Relaxed structures from a DFT study of Si on Ti's site at the stacking fault on (001) in TiSi2 (Fddd)

They can include metastable forms and reference structures, such as a clean host or a free molecule. Learned potentials proposed many of the starting structures, and made any amorphous part.

A guest at one site (Si73Ti35), relaxed in r2SCAN:
108
Lattice="7.1151 4.1322 0 -7.1573 4.1322 0 -1.1788 -2.0661 25.6527" pbc="T T T"
Si 1.163 0.658 1.026
Ti -1.197 2.05 1.027
Ti 3.562 2.05 1.028
Si -3.558 3.441 1.024
Si 1.2 3.441 1.024
Si 5.958 3.441 1.024
Si -1.236 4.79 1.026
Si 3.521 4.791 1.025
Ti 1.162 6.183 1.026
Si 0.029 1.389 3.156
Si -2.406 2.739 3.158
Si 2.352 2.739 3.159
Ti -4.768 4.13 3.154
Ti -0.01 4.129 3.156
Ti 4.747 4.129 3.154
Si -2.371 5.52 3.158
Si 2.387 5.521 3.156
Si -0.048 6.872 3.157
Ti 0.019 0.003 5.287
Si -2.338 1.392 5.282
Si 2.413 1.392 5.283
Si -4.779 2.744 5.283
Si -0.022 2.743 5.288
Si 4.738 2.742 5.285
Ti -2.378 4.134 5.29
Ti 2.378 4.137 5.288
Si 0.015 5.525 5.284
Si -1.202 0.69 7.426
Ti -3.55 2.078 7.4
Ti 1.205 2.085 7.408
Si -5.898 3.477 7.415
Si -1.142 3.468 7.424
Si 3.621 3.476 7.416
Si -3.601 4.827 7.413
Si 1.152 4.827 7.42
Ti -1.195 6.213 7.408
Si 1.178 0.699 9.539
Si -3.524 3.463 9.537
Ti -1.158 2.088 9.584
Ti 3.601 2.083 9.556
Si 1.238 3.476 9.551
Si 6.006 3.468 9.562
Si -1.203 4.843 9.572
Si 3.542 4.831 9.551
Ti 1.194 6.229 9.576
Si 0.08 1.328 11.734
Si -2.407 2.822 11.689
Si 2.403 2.827 11.656
Ti -4.745 4.142 11.662
Ti 0.023 4.155 11.711
Ti 4.779 4.158 11.694
Si -2.369 5.483 11.705
Si 2.412 5.499 11.69
Si -0.023 6.955 11.721
Si 1.077 2.769 13.732
Si -1.329 3.532 13.823
Si 1.142 5.197 13.842
Si -1.238 0.697 13.904
Ti -3.563 2.078 13.882
Si -5.912 3.523 13.884
Si 3.668 3.482 13.864
Si -3.628 4.835 13.861
Ti -1.244 6.235 13.891
Ti 2.28 4.071 15.933
Ti -0.058 -0.053 16.048
Si -2.386 1.339 16.018
Si 2.273 1.317 15.988
Si -0.056 2.634 15.991
Si -4.846 2.724 16.015
Si 4.632 2.722 16.023
Ti -2.443 4.099 16.005
Si -0.035 5.478 16.016
Si -4.747 1.33 18.13
Si 2.29 2.679 18.133
Ti -0.049 4.079 18.147
Ti -2.395 -0.036 18.161
Si 0.021 1.35 18.184
Si -7.219 2.693 18.167
Si -2.457 2.698 18.16
Ti -4.796 4.085 18.175
Si -2.415 5.481 18.154
Si -1.183 -0.713 20.293
Si -3.62 0.638 20.284
Si 1.145 0.639 20.298
Ti -5.974 2.025 20.276
Ti -1.226 2.03 20.296
Ti 3.535 2.03 20.289
Si -3.577 3.422 20.294
Si 1.18 3.421 20.28
Si -1.258 4.768 20.285
Si -1.227 0.641 22.42
Ti -3.588 2.031 22.421
Ti 1.169 2.036 22.422
Si -5.955 3.42 22.415
Si -1.194 3.426 22.419
Si 3.563 3.424 22.416
Si -3.63 4.772 22.419
Si 1.126 4.773 22.413
Ti -1.234 6.164 22.42
Ti -0.005 -0.022 24.547
Si 2.393 1.37 24.549
Si 4.714 2.721 24.549
Ti -2.405 4.111 24.548
Ti 2.353 4.112 24.546
Si -0.006 5.503 24.547
Si -2.363 1.372 24.55
Si -4.799 2.721 24.55
Si -0.043 2.72 24.551

A guest at one site (Si73Ti35), relaxed in r2SCAN:
108
Lattice="7.1151 4.1322 0 -7.1573 4.1322 0 -1.1788 -2.0661 25.6527" pbc="T T T"
Si 1.182 0.678 1.025
Ti -1.178 2.07 1.028
Ti 3.58 2.07 1.029
Si -3.541 3.458 1.026
Si 1.218 3.46 1.028
Si 5.975 3.461 1.028
Si -1.217 4.809 1.026
Si 3.539 4.81 1.026
Ti 1.179 6.203 1.029
Si 0.028 1.388 3.157
Si -2.404 2.739 3.157
Si 2.354 2.739 3.156
Ti -4.767 4.128 3.154
Ti -0.01 4.129 3.154
Ti 4.747 4.128 3.154
Si -2.37 5.52 3.158
Si 2.386 5.52 3.157
Si -0.047 6.869 3.156
Ti -0.007 -0.004 5.283
Si -2.368 1.385 5.282
Si 2.389 1.384 5.284
Si -4.804 2.737 5.28
Si -0.048 2.737 5.282
Si 4.71 2.737 5.282
Ti -2.408 4.13 5.285
Ti 2.35 4.129 5.285
Si -0.011 5.516 5.282
Si -1.244 0.665 7.413
Ti -3.596 2.057 7.399
Ti 1.161 2.057 7.401
Si -5.944 3.447 7.412
Si -1.185 3.449 7.417
Si 3.573 3.448 7.419
Si -3.647 4.799 7.419
Si 1.111 4.797 7.414
Ti -1.238 6.187 7.399
Si 1.121 0.673 9.545
Si 5.93 3.43 9.547
Si 3.465 4.813 9.544
Ti -1.238 2.06 9.559
Ti 3.522 2.058 9.577
Si -3.587 3.43 9.552
Si 1.165 3.432 9.556
Si -1.287 4.81 9.557
Ti 1.119 6.187 9.56
Si -0.018 1.293 11.681
Si -2.461 2.802 11.701
Si 2.281 2.783 11.711
Ti -4.821 4.118 11.688
Ti -0.065 4.111 11.694
Ti 4.678 4.112 11.662
Si -2.42 5.45 11.717
Si 2.326 5.462 11.7
Si -0.106 6.933 11.696
Si -1.324 0.822 13.755
Si 3.505 3.402 13.833
Si 1.092 4.856 13.846
Ti 1.108 2.046 13.893
Ti -3.659 2.096 13.898
Si -6.008 3.392 13.855
Si -1.217 3.389 13.881
Si -3.682 4.877 13.874
Ti -1.273 6.218 13.893
Si -0.487 -0.233 15.736
Si 2.367 1.378 16.048
Si -2.498 1.456 16.027
Si 4.479 2.645 16
Si -0.032 2.814 16.039
Ti -2.408 4.145 16.016
Ti 2.34 4.155 16.007
Si -0.02 5.394 15.985
Si -4.792 2.791 16.079
Ti -2.278 0.007 18.109
Si -7.061 2.861 18.095
Si -4.655 1.401 18.17
Si 0.13 1.363 18.163
Si -2.352 2.755 18.171
Si 2.383 2.759 18.165
Ti -4.69 4.16 18.223
Ti 0.042 4.152 18.176
Si -2.268 5.572 18.164
Si -1.078 -0.661 20.277
Si -3.512 0.68 20.274
Si 1.207 0.693 20.32
Ti -5.895 2.08 20.281
Ti -1.132 2.079 20.292
Ti 3.618 2.074 20.283
Si -3.488 3.474 20.316
Si 1.253 3.465 20.303
Si -1.171 4.829 20.297
Si -1.171 0.684 22.418
Ti -3.527 2.074 22.418
Ti 1.23 2.085 22.436
Si -5.888 3.465 22.427
Si -1.131 3.47 22.428
Si 3.626 3.467 22.415
Si -3.567 4.82 22.426
Si 1.186 4.821 22.417
Ti -1.171 6.213 22.425
Ti 2.395 4.134 24.548
Ti 0.037 0.004 24.552
Si -2.321 1.397 24.552
Si 2.435 1.395 24.557
Si -4.753 2.745 24.55
Si -0.004 2.745 24.556
Si 4.759 2.745 24.551
Ti -2.36 4.136 24.554
Si 0.037 5.528 24.553

A guest at one site (Si73Ti35), relaxed in r2SCAN:
108
Lattice="7.1151 4.1322 0 -7.1573 4.1322 0 -1.1788 -2.0661 25.6527" pbc="T T T"
Si 1.14 0.638 1.031
Ti -1.219 2.03 1.029
Ti 3.537 2.032 1.032
Si -3.583 3.419 1.025
Si 1.177 3.423 1.031
Si 5.933 3.42 1.026
Si -1.262 4.771 1.027
Si 3.494 4.77 1.026
Ti 1.135 6.163 1.031
Si 0.004 1.374 3.16
Si -2.426 2.724 3.16
Si 2.329 2.724 3.162
Ti -4.792 4.113 3.156
Ti -0.035 4.114 3.156
Ti 4.723 4.114 3.155
Si -2.396 5.504 3.159
Si 2.361 5.504 3.159
Si -0.072 6.855 3.16
Ti -0.008 -0.011 5.288
Si -2.369 1.377 5.285
Si 2.388 1.377 5.286
Si -4.806 2.73 5.287
Si -0.047 2.73 5.286
Si 4.71 2.731 5.287
Ti -2.407 4.121 5.289
Ti 2.35 4.122 5.289
Si -0.011 5.509 5.285
Si -1.229 0.682 7.421
Ti -3.578 2.074 7.404
Ti 1.18 2.073 7.404
Si -5.924 3.465 7.419
Si -1.168 3.464 7.419
Si 3.59 3.466 7.421
Si -3.629 4.813 7.423
Si 1.129 4.814 7.422
Ti -1.22 6.204 7.404
Si 1.162 0.703 9.558
Ti -1.193 2.081 9.571
Ti 3.567 2.081 9.569
Si -3.542 3.455 9.56
Si 1.212 3.454 9.556
Si 5.973 3.455 9.555
Si -1.241 4.833 9.558
Si 3.516 4.839 9.558
Ti 1.165 6.212 9.569
Si 0.035 1.367 11.702
Si -2.402 2.834 11.711
Si 2.36 2.842 11.702
Ti -4.761 4.168 11.689
Ti -0.004 4.165 11.689
Ti 4.752 4.169 11.683
Si -2.36 5.498 11.708
Si 2.391 5.499 11.714
Si -0.039 6.967 11.705
Si -1.189 0.778 13.845
Si 3.578 3.443 13.849
Si -3.589 4.916 13.842
Ti -3.563 2.117 13.895
Ti 1.179 2.123 13.865
Si -5.932 3.437 13.85
Si -1.179 3.453 13.868
Si 1.157 4.929 13.861
Ti -1.202 6.252 13.891
Si 2.441 1.523 15.924
Ti 0.021 0.044 16.003
Si -2.318 1.4 15.991
Si -4.823 2.786 16.023
Si -0.034 2.796 16.006
Si 4.728 2.818 15.993
Ti -2.4 4.184 16.017
Ti 2.375 4.208 16.013
Si 0.025 5.564 16.023
Si -4.296 4.412 17.932
Si -2.306 2.698 18.121
Si -2.149 5.664 18.134
Ti -2.384 0.021 18.171
Si -4.737 1.379 18.216
Si 0 1.397 18.164
Si -7.155 2.792 18.179
Si 2.323 2.894 18.161
Ti -0.013 4.144 18.178
Ti 3.512 1.975 20.212
Si -3.7 3.392 20.23
Si -1.186 -0.717 20.292
Si -3.624 0.613 20.31
Si 1.16 0.566 20.275
Ti -6.012 2 20.331
Ti -1.228 2.018 20.29
Si 1.156 3.395 20.309
Si -1.315 4.74 20.292
Si -1.242 0.624 22.427
Ti -3.607 2.016 22.416
Ti 1.145 2.005 22.419
Si -5.96 3.422 22.439
Si -1.218 3.403 22.423
Si 3.543 3.378 22.399
Si -3.667 4.74 22.399
Si 1.105 4.752 22.44
Ti -1.246 6.148 22.41
Si -2.385 1.353 24.55
Si 2.375 1.352 24.55
Si 4.694 2.697 24.546
Ti -2.428 4.092 24.548
Ti 2.335 4.086 24.542
Ti -0.031 -0.04 24.559
Si -4.822 2.695 24.558
Si -0.066 2.697 24.556
Si -0.031 5.484 24.555

A guest at one site (Si73Ti35), relaxed in r2SCAN:
108
Lattice="7.1151 4.1322 0 -7.1573 4.1322 0 -1.1788 -2.0661 25.6527" pbc="T T T"
Si 1.153 0.627 1.045
Ti -1.196 2.022 1.017
Ti 3.556 2.018 1.029
Si -3.56 3.389 1.008
Si 1.206 3.427 1.044
Si 5.949 3.403 1.033
Si 3.5 4.749 1.012
Si -1.239 4.757 1.031
Ti 1.155 6.141 1.018
Ti -4.777 4.089 3.149
Si 0.012 1.353 3.162
Si -2.418 2.697 3.154
Si 2.338 2.698 3.166
Ti -0.028 4.093 3.165
Ti 4.733 4.093 3.155
Si -2.381 5.487 3.159
Si 2.375 5.488 3.158
Si -0.059 6.83 3.162
Ti -0.008 -0.034 5.29
Si -2.368 1.352 5.285
Si 2.389 1.351 5.284
Si -4.807 2.708 5.284
Si -0.046 2.707 5.289
Si 4.709 2.707 5.286
Ti -2.405 4.097 5.288
Ti 2.351 4.1 5.29
Si -0.01 5.487 5.29
Si -1.236 0.652 7.421
Ti -3.583 2.044 7.402
Ti 1.175 2.043 7.403
Si -5.931 3.437 7.421
Si -1.173 3.437 7.421
Si 3.584 3.436 7.421
Si -3.632 4.786 7.421
Si 1.123 4.786 7.423
Ti -1.226 6.177 7.404
Si 1.14 0.675 9.558
Ti -1.21 2.052 9.569
Ti 3.548 2.052 9.569
Si -3.563 3.423 9.557
Si 1.196 3.422 9.557
Si 5.954 3.424 9.558
Si -1.257 4.808 9.558
Si 3.5 4.809 9.558
Ti 1.147 6.185 9.568
Si 0.009 1.331 11.71
Si -2.425 2.799 11.705
Si 2.335 2.802 11.706
Ti -4.786 4.133 11.683
Ti -0.028 4.131 11.684
Ti 4.729 4.132 11.683
Si -2.391 5.466 11.711
Si 2.366 5.464 11.709
Si -0.065 6.935 11.705
Si -1.235 0.76 13.853
Ti -3.6 2.089 13.882
Ti 1.161 2.088 13.881
Si -5.96 3.419 13.857
Si -1.206 3.419 13.861
Si 3.554 3.418 13.859
Si -3.633 4.893 13.856
Si 1.123 4.89 13.854
Ti -1.241 6.225 13.883
Ti -0.02 0.031 15.989
Si -2.369 1.408 16.005
Si 2.396 1.406 16.007
Si -4.827 2.803 16.01
Si -0.068 2.799 16.002
Si 4.687 2.796 16.013
Ti -2.415 4.173 16.004
Ti 2.342 4.168 15.997
Si -0.005 5.549 16.006
Si -4.755 1.436 18.137
Si 0.03 1.435 18.131
Si -7.21 2.782 18.145
Si -2.449 2.776 18.129
Ti -2.389 0.046 18.173
Si 2.296 2.771 18.15
Ti -4.805 4.182 18.184
Ti -0.045 4.175 18.158
Si -2.397 5.58 18.161
Si -1.168 -0.631 20.293
Si -3.627 0.715 20.27
Si 1.1 0.76 20.329
Ti -5.968 2.127 20.287
Ti -1.228 2.098 20.254
Ti 3.524 2.111 20.323
Si -3.566 3.486 20.265
Si 1.156 3.507 20.261
Si -1.259 4.84 20.278
Si 1.767 2.382 22.348
Si -3.262 -0.508 22.409
Si -1.126 0.742 22.423
Ti -3.576 2.093 22.414
Si -1.187 3.453 22.399
Si -3.475 4.757 22.393
Si 1.154 4.947 22.423
Ti -1.196 6.2 22.424
Si -5.947 3.458 22.454
Si 2.338 1.324 24.533
Si -2.359 1.353 24.543
Si -0.015 2.633 24.519
Ti -2.385 4.083 24.546
Ti 2.35 4.055 24.486
Ti -0.02 -0.056 24.584
Si -4.802 2.692 24.561
Si 4.695 2.68 24.557
Si -0.006 5.477 24.566

A guest at one site (Si73Ti35), relaxed in r2SCAN:
108
Lattice="7.1151 4.1322 0 -7.1573 4.1322 0 -1.1788 -2.0661 25.6527" pbc="T T T"
Ti -1.162 2.025 0.984
Si -3.539 3.433 1.031
Si 1.257 3.378 0.983
Si 5.989 3.428 1.037
Si -5.95 4.771 1.043
Si -1.228 4.781 1.042
Si 3.528 4.769 1.014
Ti 1.17 6.144 1.023
Ti 3.589 2.042 1.055
Si -2.387 2.693 3.144
Ti 0.007 4.09 3.138
Ti 4.747 4.092 3.144
Si 0.048 1.366 3.154
Si 2.343 2.703 3.173
Ti -4.755 4.095 3.16
Si -2.364 5.493 3.175
Si 2.399 5.487 3.161
Si -0.031 6.836 3.168
Ti 0.017 -0.03 5.289
Si -2.34 1.354 5.281
Si 2.417 1.356 5.292
Si -4.787 2.707 5.289
Si -0.031 2.714 5.287
Si 4.734 2.713 5.289
Ti -2.384 4.097 5.283
Ti 2.376 4.106 5.297
Si 0.016 5.483 5.286
Si -1.21 0.652 7.421
Ti -3.56 2.042 7.403
Ti 1.195 2.045 7.405
Si -5.908 3.438 7.422
Si -1.151 3.439 7.42
Si 3.606 3.436 7.423
Si -3.61 4.785 7.421
Si 1.144 4.785 7.425
Ti -1.202 6.177 7.404
Si 1.164 0.676 9.558
Ti -1.188 2.052 9.567
Ti 3.57 2.052 9.568
Si -3.541 3.42 9.557
Si 1.218 3.423 9.559
Si 5.975 3.423 9.558
Si -1.234 4.809 9.559
Si 3.521 4.808 9.559
Ti 1.17 6.185 9.57
Si 0.03 1.331 11.71
Si -2.401 2.8 11.705
Si 2.356 2.802 11.705
Ti -4.765 4.13 11.682
Ti -0.006 4.131 11.683
Ti 4.751 4.131 11.683
Si -2.37 5.464 11.71
Si 2.387 5.461 11.711
Si -0.045 6.932 11.706
Si -1.213 0.758 13.854
Ti -3.577 2.089 13.881
Ti 1.179 2.09 13.882
Si -5.94 3.418 13.858
Si -1.182 3.419 13.859
Si 3.576 3.419 13.859
Si -3.614 4.888 13.854
Si 1.143 4.887 13.855
Ti -1.219 6.22 13.883
Ti 0.004 0.034 15.995
Si -2.346 1.412 16.007
Si 2.407 1.413 16.004
Si -4.802 2.795 16.004
Si -0.045 2.799 16.009
Si 4.715 2.798 16.008
Ti -2.398 4.168 15.997
Ti 2.363 4.168 15.995
Si 0.011 5.542 16.009
Si -4.73 1.439 18.143
Si 0.03 1.437 18.137
Si -7.192 2.776 18.145
Si -2.436 2.778 18.144
Si 2.328 2.78 18.141
Si -2.371 5.571 18.149
Ti -2.379 0.042 18.163
Ti -4.774 4.174 18.152
Ti -0.026 4.178 18.169
Si -1.142 -0.616 20.292
Si -3.594 0.735 20.274
Si 1.147 0.709 20.263
Ti -5.959 2.125 20.291
Ti -1.2 2.115 20.278
Ti 3.551 2.112 20.29
Si -3.563 3.508 20.276
Si 1.202 3.505 20.262
Si -1.243 4.88 20.298
Si -1.165 0.743 22.42
Ti -3.596 2.118 22.414
Ti 1.197 2.123 22.377
Si -1.178 3.508 22.398
Si 3.594 3.52 22.4
Si -5.967 3.568 22.442
Si -3.621 4.848 22.416
Si 1.142 4.854 22.392
Ti -1.216 6.276 22.471
Si 2.307 1.331 24.538
Si 4.444 2.581 24.548
Si -0.032 2.743 24.509
Ti -2.402 4.11 24.547
Ti 2.335 4.136 24.537
Si -0.016 5.385 24.534
Si -0.576 -0.319 24.593
Si -2.495 1.445 24.564
Si -4.789 2.748 24.563
